Relaxed structures from a DFT study of Cu on Ga's site at the Ga core of the 90° Shockley partial in GaAs (F-43m)

They can include metastable forms and reference structures, such as a clean host or a free molecule. Learned potentials proposed many of the starting structures, and made any amorphous part.

The defect in the dipole's cell (As288CuGa287, charge +1, net moment 1 μB), relaxed in r2SCAN:
576
Lattice="19.6274 -19.6999 0.0151 21.968 19.6999 -0.0305 0 0 16.0337" pbc="T T T"
As 20.454 -16.825 0.016
Ga 22.746 -15.993 0.018
As 15.685 -13.538 0.014
As 22.633 -13.538 0.013
Ga 18.006 -12.713 0.015
Ga 24.914 -12.679 0.009
As 10.98 -10.264 0.023
As 17.97 -10.253 0.009
As 24.882 -10.234 0.003
Ga 20.289 -9.436 0.007
As 20.321 -6.977 0.004
As 27.2 -6.978 -0.001
Ga 22.638 -6.152 0.002
Ga 29.505 -6.191 0.017
Ga 8.629 -6.098 0.018
Ga 15.694 -6.148 0.002
As 15.803 -3.688 0
As 22.754 -3.692 -0.002
As 29.562 -3.735 0.01
As 8.577 -3.624 0.016
Ga 3.835 -2.87 0.018
Ga 18.162 -2.877 -0.002
As 18.459 -0.428 0.008
Ga 1.139 0.419 0.025
As 35.452 2.823 0.005
As 21.111 2.867 -0.007
Ga 23.45 3.708 -0.009
Ga 37.766 3.706 -0.009
As 16.663 6.145 -0.001
As 30.597 6.099 0.031
As 23.57 6.163 -0.004
Ga 32.938 6.947 0.001
Ga 18.968 6.965 -0.007
Ga 25.905 6.978 0.001
As 12.137 9.432 -0.014
As 19.01 9.419 0
As 25.951 9.442 -0.001
Ga 14.434 10.217 0.024
Ga 21.311 10.254 -0.007
Ga 28.28 10.267 0.011
As 21.285 12.713 -0.01
As 28.273 12.739 -0.004
Ga 16.695 13.468 -0.01
Ga 23.591 13.539 -0.011
As 23.494 15.997 -0.019
Ga 18.86 16.799 -0.019
As 3.493 -0.417 0.083
Ga 8.216 0.476 0.087
Ga 13.694 0.572 0.079
Ga 30.581 3.615 0.084
As 14.409 12.654 0.067
Ga 31.875 -3.012 0.215
As 32.434 -0.623 0.724
Cu 11.32 0.678 1.554
As 34.73 -0.616 1.742
As 12.205 -3.597 1.901
As 28.782 -0.472 1.945
Ga 24.299 0.428 1.928
As 10.935 2.955 1.937
As 16.996 -16.819 2.013
Ga 19.301 -15.987 2.018
As 19.178 -13.535 2.015
As 26.06 -13.506 1.999
Ga 14.474 -12.754 2.018
Ga 21.482 -12.714 2.013
As 14.467 -10.273 2.013
As 21.442 -10.26 2.008
As 28.306 -10.238 1.993
Ga 30.616 -9.494 2.001
Ga 9.814 -9.409 2.03
Ga 16.8 -9.44 2.015
Ga 23.743 -9.432 2.009
As 30.607 -7.069 2.007
As 16.836 -6.97 2.017
As 23.768 -6.979 2.004
As 9.826 -6.918 2.021
Ga 19.172 -6.157 2.009
Ga 26.071 -6.167 2
Ga 12.17 -6.077 1.964
As 5.057 -3.666 2.027
As 19.289 -3.696 2.01
As 26.161 -3.711 1.995
Ga 35.111 -3.034 2.008
Ga 21.627 -2.862 1.996
Ga 28.466 -2.929 2.011
Ga 14.608 -2.842 1.974
As 14.917 -0.388 2.005
As 21.936 -0.413 1.977
Ga 4.715 0.433 2.047
Ga 17.305 0.416 1.984
Ga 39.294 0.43 1.973
As 4.269 2.873 2.006
As 17.649 2.858 1.993
As 24.616 2.872 1.983
Ga 34.158 3.567 2.009
Ga 19.974 3.69 1.991
Ga 26.995 3.667 1.994
Ga 6.523 3.751 1.972
Ga 13.149 3.836 2.001
As 20.102 6.145 1.998
As 27.078 6.135 1.999
As 34.102 6.066 1.996
As 13.262 6.251 2.001
Ga 29.429 6.935 2.04
Ga 8.707 7.035 1.955
Ga 15.564 6.989 2.008
Ga 22.417 6.982 1.998
As 15.581 9.424 2.023
As 22.467 9.441 1.999
As 29.458 9.422 2.015
Ga 17.871 10.242 2.006
Ga 24.785 10.269 2
As 17.838 12.689 2.005
As 24.772 12.732 1.995
Ga 20.124 13.524 1.995
Ga 27.094 13.568 2
As 20.02 15.978 1.984
Ga 22.302 16.815 1.981
As 21.988 19.272 1.987
Ga 32.893 -6.296 2.115
Ga 7.388 -2.803 2.055
As 31.706 2.77 2.137
As 32.857 -3.866 2.24
As 7.146 -0.335 2.154
Ga 31.029 0.397 2.45
As 11.543 -0.363 3.675
As 38.094 -0.431 3.916
Ga 27.632 0.406 3.898
Ga 35.705 0.413 3.88
Ga 9.886 3.862 3.922
As 20.459 -16.826 4.019
Ga 22.748 -15.992 4.022
As 15.681 -13.55 4.017
As 22.627 -13.543 4.017
Ga 18.004 -12.723 4.016
Ga 24.916 -12.718 4.012
As 10.98 -10.275 4.028
As 17.973 -10.264 4.013
As 24.868 -10.272 4.01
Ga 27.159 -9.464 4.002
Ga 13.305 -9.406 4.01
Ga 20.291 -9.443 4.011
As 20.325 -6.985 4.006
As 27.156 -7.033 4.006
As 13.323 -6.919 3.993
Ga 29.467 -6.326 4.011
Ga 22.637 -6.154 4.004
Ga 15.672 -6.114 4.014
Ga 8.666 -6.046 4.033
As 29.458 -3.912 4
As 36.246 -3.765 4.031
As 22.751 -3.698 3.997
As 15.752 -3.641 4.015
As 8.682 -3.544 4.04
Ga 3.811 -2.881 4.018
Ga 18.131 -2.855 4.003
Ga 25.065 -2.873 3.994
Ga 11.125 -2.771 3.964
As 3.504 -0.421 4.004
As 18.406 -0.404 4.017
As 25.329 -0.42 3.965
Ga 1.167 0.422 3.991
Ga 20.79 0.42 3.987
As 28.137 2.828 4.021
As 14.245 2.887 3.969
As 21.114 2.867 3.989
As 35.423 2.854 3.996
As 7.616 3.013 4.015
Ga 16.552 3.686 4.005
Ga 23.457 3.698 3.986
Ga 37.764 3.694 3.979
As 16.666 6.14 4.011
As 23.577 6.159 3.995
As 9.837 6.278 3.968
Ga 32.939 6.933 4.01
Ga 12.133 7.037 4.004
Ga 18.968 6.961 4.004
Ga 25.911 6.979 3.999
As 19.009 9.414 4.005
As 25.961 9.448 4
As 12.13 9.461 4.01
Ga 14.441 10.203 4.036
Ga 21.308 10.25 4.004
Ga 28.293 10.283 4.011
As 21.28 12.707 3.999
As 28.3 12.765 4.002
Ga 16.695 13.485 4.017
Ga 23.583 13.532 3.996
As 23.478 15.988 3.987
Ga 18.863 16.817 3.98
Ga 13.871 0.442 4.065
Ga 30.564 3.607 4.132
As 30.591 6.091 4.073
As 14.427 12.63 4.078
Ga 31.668 -3.038 4.243
Ga 8.057 0.622 4.258
As 31.148 -0.635 4.771
Ga 10.416 0.624 5.546
As 28.84 -0.618 5.759
As 34.787 -0.48 5.929
Ga 39.274 0.418 5.928
As 10.927 2.982 5.937
As 16.973 -16.829 6.017
Ga 19.285 -15.999 6.021
As 19.167 -13.545 6.023
As 26.049 -13.501 6.033
Ga 14.512 -12.714 6.022
Ga 21.473 -12.724 6.022
As 21.433 -10.268 6.018
As 14.487 -10.248 6.009
As 28.304 -10.235 6.011
Ga 30.609 -9.47 6.032
Ga 9.815 -9.415 6.034
Ga 16.816 -9.429 6.013
Ga 23.733 -9.441 6.012
As 16.85 -6.967 6.002
As 23.753 -6.991 6.011
As 30.605 -7.042 6.039
As 9.826 -6.926 6.035
Ga 19.182 -6.153 6.006
Ga 26.056 -6.193 6.01
Ga 12.172 -6.082 6.018
As 5.009 -3.707 6.023
As 19.3 -3.695 5.993
As 26.12 -3.748 6.008
As 12.218 -3.596 6.015
Ga 28.421 -3.022 5.984
Ga 7.323 -2.853 6.024
Ga 21.635 -2.862 5.998
Ga 35.087 -2.943 6.018
Ga 14.617 -2.789 6.047
As 21.934 -0.413 5.984
Ga 4.52 0.428 6.039
Ga 17.271 0.42 6.048
Ga 24.266 0.439 5.979
As 4.246 2.881 6.019
As 17.673 2.862 6.005
As 24.595 2.881 5.999
Ga 13.232 3.746 5.994
Ga 19.993 3.688 5.998
Ga 26.958 3.694 5.996
Ga 34.239 3.683 6.039
Ga 6.507 3.758 6.041
As 20.111 6.146 6.006
As 34.156 6.144 6.013
As 13.25 6.188 5.996
As 27.065 6.154 6.011
Ga 8.701 7.033 5.984
Ga 15.551 6.971 6.019
Ga 22.424 6.975 6.002
Ga 29.412 6.961 6.049
As 15.575 9.411 6.038
As 22.466 9.433 6.006
As 29.451 9.437 6.024
Ga 17.871 10.226 6.01
Ga 24.782 10.253 6.005
As 17.846 12.671 6.009
As 24.755 12.713 6.001
Ga 20.125 13.531 6.001
Ga 27.072 13.535 6.002
As 20.021 15.989 5.989
Ga 22.306 16.824 5.99
As 22.008 19.284 5.962
Ga 32.902 -6.284 6.092
As 6.826 -0.419 6.106
As 32.871 -3.851 6.172
As 14.869 -0.331 6.16
As 31.908 2.822 6.152
Ga 32.555 0.442 6.458
As 10.161 -0.425 7.749
Ga 10.827 -2.823 7.93
As 25.474 -0.414 7.926
Ga 27.875 0.42 7.892
Ga 35.947 0.388 7.884
As 20.442 -16.829 8.029
Ga 22.728 -15.995 8.035
As 15.687 -13.541 8.029
As 22.626 -13.539 8.028
Ga 18.008 -12.716 8.03
Ga 24.905 -12.676 8.023
As 10.981 -10.268 8.041
As 17.972 -10.255 8.022
As 24.878 -10.232 8.019
Ga 13.316 -9.436 8.018
Ga 20.29 -9.435 8.022
Ga 27.176 -9.417 8.011
As 13.358 -6.964 7.995
As 20.321 -6.975 8.016
As 27.197 -6.972 8.018
Ga 29.504 -6.19 8.034
Ga 8.598 -6.141 8.04
Ga 15.701 -6.148 8.01
Ga 22.637 -6.149 8.015
As 36.239 -3.79 8.006
As 8.51 -3.683 8.047
As 15.823 -3.689 7.995
As 22.752 -3.687 8.007
As 29.561 -3.733 8.028
Ga 3.824 -2.873 8.038
Ga 18.18 -2.871 8.005
Ga 25.071 -2.856 8.004
As 18.505 -0.424 7.986
As 38.251 -0.436 7.97
Ga 1.141 0.416 8.033
Ga 20.828 0.422 7.983
As 35.454 2.822 8.022
As 7.631 2.889 8.024
As 21.124 2.87 8.005
As 28.17 2.857 7.979
As 14.357 3.009 8.013
Ga 23.456 3.707 8.005
Ga 37.769 3.703 8.007
Ga 9.867 3.802 7.966
Ga 16.637 3.761 8.013
As 30.596 6.098 8.048
As 9.835 6.23 7.977
As 16.707 6.193 8.02
As 23.572 6.161 8.011
Ga 32.937 6.945 8.018
Ga 12.134 6.999 8
Ga 19.001 6.996 8.012
Ga 25.903 6.971 8.017
As 12.132 9.427 8.006
As 19.024 9.442 8.018
As 25.943 9.432 8.016
Ga 14.431 10.215 8.043
Ga 28.27 10.249 8.029
Ga 21.321 10.267 8.01
As 21.287 12.722 8.008
As 28.248 12.713 8.016
Ga 16.695 13.468 8.007
Ga 23.591 13.542 8.007
As 23.486 15.999 7.999
Ga 18.864 16.799 7.998
As 3.497 -0.416 8.086
Ga 7.892 0.418 8.13
Ga 30.579 3.614 8.101
As 14.408 12.653 8.085
Ga 31.875 -3.011 8.232
Ga 13.871 0.627 8.258
As 32.435 -0.623 8.743
Ga 11.65 0.628 9.333
As 34.733 -0.616 9.759
As 12.25 -3.593 9.877
Ga 24.303 0.43 9.944
As 10.969 2.943 9.933
As 16.997 -16.821 10.033
Ga 19.302 -15.989 10.04
As 19.177 -13.537 10.033
As 26.044 -13.5 10.014
Ga 14.476 -12.759 10.034
Ga 21.481 -12.715 10.033
As 14.472 -10.28 10.026
As 21.44 -10.259 10.025
As 28.301 -10.237 10.009
Ga 30.612 -9.492 10.018
Ga 9.817 -9.407 10.049
Ga 16.804 -9.443 10.029
Ga 23.739 -9.428 10.025
As 30.605 -7.068 10.024
As 16.843 -6.974 10.026
As 23.764 -6.975 10.02
As 9.833 -6.915 10.037
Ga 19.177 -6.156 10.023
Ga 26.066 -6.161 10.017
Ga 12.183 -6.076 9.963
As 19.299 -3.694 10.021
As 26.156 -3.705 10.011
Ga 35.112 -3.035 10.026
Ga 21.634 -2.858 10.011
Ga 28.462 -2.926 10.027
Ga 14.685 -2.819 9.982
As 28.775 -0.469 9.961
As 15.207 -0.405 10.031
As 21.945 -0.408 9.989
Ga 17.491 0.414 10.022
Ga 39.308 0.429 9.994
As 4.239 2.868 10.024
As 17.707 2.87 10.014
As 24.618 2.875 10.001
Ga 34.159 3.566 10.026
Ga 20.009 3.701 10.015
Ga 26.995 3.668 10.013
Ga 6.484 3.761 9.995
Ga 13.208 3.834 9.986
As 27.079 6.136 10.017
As 34.102 6.064 10.014
As 20.122 6.155 10.016
As 13.268 6.251 10.019
Ga 8.694 7.036 9.97
Ga 15.573 6.995 10.024
Ga 22.43 6.988 10.017
As 15.583 9.429 10.041
As 22.471 9.445 10.017
As 29.461 9.422 10.033
Ga 17.874 10.246 10.024
Ga 24.786 10.268 10.019
As 17.84 12.693 10.024
As 24.765 12.729 10.015
Ga 20.126 13.527 10.015
Ga 27.083 13.56 10.023
As 20.021 15.981 10.003
Ga 22.304 16.818 10.004
As 22.01 19.278 10.014
Ga 32.893 -6.296 10.132
As 5.034 -3.678 10.05
Ga 7.352 -2.809 10.09
Ga 4.657 0.423 10.101
Ga 29.43 6.936 10.058
As 31.704 2.77 10.154
As 32.857 -3.866 10.257
As 7.029 -0.355 10.254
Ga 31.025 0.398 10.466
As 11.782 -0.381 11.612
Ga 11.197 -2.769 11.929
As 38.098 -0.43 11.933
Ga 27.628 0.407 11.918
Ga 35.708 0.414 11.896
Ga 9.839 3.834 11.944
As 20.457 -16.827 12.046
As 15.682 -13.55 12.036
As 22.625 -13.545 12.039
Ga 18.005 -12.722 12.035
Ga 24.911 -12.714 12.033
As 10.982 -10.275 12.046
As 17.973 -10.263 12.031
As 24.865 -10.268 12.027
Ga 27.155 -9.459 12.016
Ga 13.309 -9.412 12.02
Ga 20.291 -9.441 12.03
As 20.323 -6.983 12.026
As 27.153 -7.029 12.021
As 13.333 -6.928 11.994
Ga 29.465 -6.324 12.027
Ga 22.636 -6.152 12.023
Ga 15.684 -6.128 12.028
Ga 8.681 -6.017 12.045
As 29.456 -3.91 12.015
As 36.246 -3.765 12.049
As 15.784 -3.66 12.026
As 22.748 -3.695 12.017
As 8.714 -3.507 12.049
Ga 3.81 -2.876 12.049
Ga 18.158 -2.859 12.024
Ga 25.062 -2.869 12.014
As 25.323 -0.416 11.989
Ga 1.176 0.421 12.041
Ga 14.06 0.399 12.007
Ga 20.849 0.421 12.032
As 28.136 2.829 12.04
As 14.275 2.873 11.967
As 21.132 2.871 12.02
As 35.424 2.854 12.014
As 7.576 2.992 12.012
Ga 16.567 3.69 12.006
Ga 23.468 3.704 12.012
Ga 37.765 3.694 11.999
As 16.676 6.143 12.024
As 23.585 6.164 12.017
As 9.839 6.259 11.96
Ga 32.939 6.933 12.027
Ga 12.13 7.037 12.013
Ga 18.976 6.965 12.018
Ga 25.918 6.985 12.019
As 19.012 9.417 12.022
As 12.127 9.461 12.024
As 25.967 9.455 12.019
Ga 21.31 10.253 12.021
Ga 28.3 10.294 12.029
As 21.281 12.709 12.019
As 28.313 12.779 12.019
Ga 16.694 13.485 12.036
Ga 23.584 13.534 12.017
As 23.478 15.99 12.01
Ga 18.864 16.818 12
Ga 22.746 -15.996 12.052
As 3.512 -0.416 12.086
As 18.498 -0.413 12.073
Ga 30.563 3.607 12.15
As 30.591 6.092 12.091
Ga 14.439 10.202 12.053
As 14.426 12.63 12.095
Ga 31.667 -3.038 12.259
Ga 8.112 0.608 12.307
As 31.145 -0.635 12.786
Ga 10.376 0.638 13.282
As 28.839 -0.618 13.776
As 34.785 -0.48 13.943
As 10.91 2.967 13.927
Ga 13.188 3.746 13.949
As 16.973 -16.827 14.038
Ga 19.286 -15.997 14.045
As 19.168 -13.543 14.043
As 26.053 -13.495 14.048
Ga 14.512 -12.711 14.04
Ga 21.474 -12.723 14.043
As 21.433 -10.267 14.037
As 14.486 -10.244 14.028
As 28.306 -10.235 14.018
Ga 30.61 -9.468 14.046
Ga 9.817 -9.407 14.049
Ga 16.816 -9.429 14.034
Ga 23.733 -9.442 14.031
As 16.849 -6.968 14.027
As 23.753 -6.991 14.03
As 9.835 -6.916 14.045
Ga 19.182 -6.155 14.029
Ga 26.055 -6.194 14.028
Ga 12.185 -6.092 14.014
As 5.037 -3.69 14.039
As 19.301 -3.698 14.025
As 26.119 -3.749 14.026
As 12.246 -3.615 14.002
Ga 28.42 -3.022 14.002
Ga 21.637 -2.864 14.025
Ga 35.085 -2.943 14.035
Ga 7.352 -2.81 14.045
Ga 14.634 -2.833 14.047
As 21.948 -0.415 14.038
Ga 24.275 0.44 14.016
Ga 39.269 0.419 13.951
As 4.264 2.877 14.045
As 17.659 2.861 14.023
As 24.6 2.883 14.025
Ga 19.986 3.688 14.021
Ga 26.962 3.697 14.018
Ga 6.521 3.766 14.041
As 20.108 6.145 14.024
As 34.156 6.145 14.03
As 13.248 6.186 14
As 27.068 6.157 14.031
Ga 8.707 7.032 13.981
Ga 15.547 6.966 14.026
Ga 22.423 6.977 14.021
As 22.468 9.435 14.023
As 29.455 9.443 14.041
Ga 17.869 10.223 14.027
Ga 24.786 10.259 14.023
As 17.845 12.669 14.027
As 24.766 12.721 14.019
Ga 20.124 13.529 14.02
Ga 27.085 13.552 14.018
As 20.019 15.987 14.009
Ga 22.304 16.823 14.012
As 21.998 19.283 13.993
As 30.604 -7.041 14.054
Ga 32.902 -6.283 14.108
As 14.903 -0.376 14.145
Ga 4.588 0.424 14.122
Ga 17.31 0.42 14.07
Ga 34.239 3.684 14.056
Ga 29.414 6.966 14.067
As 15.574 9.407 14.054
As 32.87 -3.85 14.188
As 6.914 -0.384 14.201
As 31.908 2.822 14.168
Ga 32.554 0.442 14.473
As 10.709 -0.323 15.603
Ga 10.92 -2.766 15.933
Ga 27.883 0.419 15.913
Ga 35.94 0.389 15.9
Ga 13.313 -9.427 16.037
Ga 27.182 -9.423 16.025
As 13.348 -6.953 16.017
As 36.236 -3.791 16.022
Ga 25.073 -2.86 16.025
As 25.485 -0.418 15.953
As 38.24 -0.437 15.986
Ga 20.8 0.42 16.023
As 7.673 2.906 16.024
As 28.174 2.856 15.998
As 14.21 2.969 16.017
Ga 16.552 3.694 16.022
Ga 9.896 3.835 15.983
As 9.843 6.256 15.98
Ga 12.141 7.006 16.009
